Relaxed surfaces of Mg3Rh4Mo5 (P4/mmm)

Miller indices refer to the conventional cell with roughly a = 3.1 Å, c = 18.6 Å. A slab's termination, or an adsorbate's site, needn't be the most stable one. Unless it was free, the lattice is the bulk crystal's, which may come from another functional.

A (001) slab (3 Mg, 5 Mo and 4 Rh atoms), relaxed in r2SCAN with the first 6 atoms held:
12
Lattice="3.129 0 0 0 3.129 0 0 0 31.4637" pbc="T T F"
Rh 1.564 1.564 11.798
Mg 0 0 13.259
Rh 1.564 1.564 14.937
Mo 0 0 16.436
Mo 1.564 1.564 17.978
Mo 0 0 19.555
Mg 0 0 7.299
Rh 1.564 1.564 8.696
Mg 0 0 10.26
Mo 1.564 1.564 21.136
Mo 0 0 22.703
Rh 1.564 1.564 24.001
